Relaxed point defects in LiScO2 (R-3m)

Each is one defect in a periodic cell, named by the atoms that it adds and removes. Nearby atoms may have rearranged, and its site needn't be the most stable one. Unless it was free, the lattice is the bulk crystal's, which may come from another functional.

One O vacancy (Li25O49Sc25), relaxed in r2SCAN:
99
Lattice="-7.7389 -4.4681 4.8785 0 8.9362 4.8785 -7.7389 4.4681 -4.8785" pbc="T T T"
Li -7.739 4.468 -4.868
Sc -9.302 3.566 -2.463
Sc -6.176 3.566 -2.463
Sc -7.739 6.272 -2.463
O -12.385 1.786 -1.312
O -9.287 1.791 -1.315
O -6.19 1.791 -1.315
O -3.093 1.786 -1.312
O -10.831 4.465 -1.315
O -4.647 4.465 -1.315
O -9.283 7.148 -1.315
O -6.195 7.148 -1.315
O -7.739 9.833 -1.312
Li -12.365 0.008 -0.006
Li -3.113 0.008 -0.006
Li -7.739 2.571 0.025
Li -13.915 2.692 -0.006
Li -10.804 2.698 0.005
Li -4.674 2.698 0.005
Li -1.563 2.692 -0.006
Li -9.381 5.416 0.025
Li -6.096 5.416 0.025
Li -7.739 8.007 0.005
Li -9.289 10.704 -0.006
Li -6.189 10.704 -0.006
O -13.93 0.894 1.319
O -10.833 0.891 1.324
O -7.739 0.898 1.322
O -4.644 0.891 1.324
O -1.548 0.894 1.319
O -12.384 3.577 1.324
O -9.301 3.566 1.33
O -6.176 3.566 1.33
O -3.094 3.577 1.324
O -10.831 6.253 1.322
O -7.739 6.272 1.33
O -4.647 6.253 1.322
O -9.29 8.937 1.324
O -6.188 8.937 1.324
O -7.739 11.617 1.319
Sc -10.832 -0.896 2.443
Sc -7.739 -0.894 2.441
Sc -4.646 -0.896 2.443
Sc -12.387 1.785 2.439
Sc -3.091 1.785 2.439
Sc -13.931 4.471 2.443
Sc -7.739 4.468 2.412
Sc -1.547 4.471 2.443
Sc -12.383 7.149 2.441
Sc -3.095 7.149 2.441
Sc -10.837 9.829 2.443
Sc -7.739 9.835 2.439
Sc -4.641 9.829 2.443
Sc -9.291 1.788 2.456
Sc -6.187 1.788 2.456
Sc -10.836 4.465 2.456
Sc -4.642 4.465 2.456
Sc -9.284 7.152 2.456
Sc -6.193 7.152 2.456
O -7.739 -2.681 3.563
O -9.287 -0.003 3.569
O -6.191 -0.003 3.569
O -10.841 2.677 3.572
O -7.739 2.686 3.563
O -4.637 2.677 3.572
O -12.385 5.363 3.569
O -9.282 5.359 3.563
O -6.196 5.359 3.563
O -3.093 5.363 3.569
O -13.93 8.043 3.563
O -10.837 8.044 3.569
O -7.739 8.05 3.572
O -4.641 8.044 3.569
O -1.548 8.043 3.563
Li -10.825 0.894 4.885
Li -7.739 0.883 4.89
Li -4.653 0.894 4.885
Li -12.377 3.582 4.885
Li -9.27 3.584 4.882
Li -6.208 3.584 4.882
Li -3.101 3.582 4.885
Li -7.739 6.236 4.882
Li -10.844 6.26 4.89
Li -4.634 6.26 4.89
Li -9.291 8.928 4.885
Li -6.187 8.928 4.885
O -7.739 -0.871 6.186
O -9.288 1.789 6.199
O -6.19 1.789 6.199
O -10.833 4.466 6.199
O -7.739 4.468 6.197
O -4.645 4.466 6.199
O -12.363 7.138 6.186
O -9.284 7.149 6.199
O -6.194 7.149 6.199
O -3.115 7.138 6.186
Sc -7.739 2.682 7.323
Sc -9.286 5.361 7.323
Sc -6.192 5.361 7.323
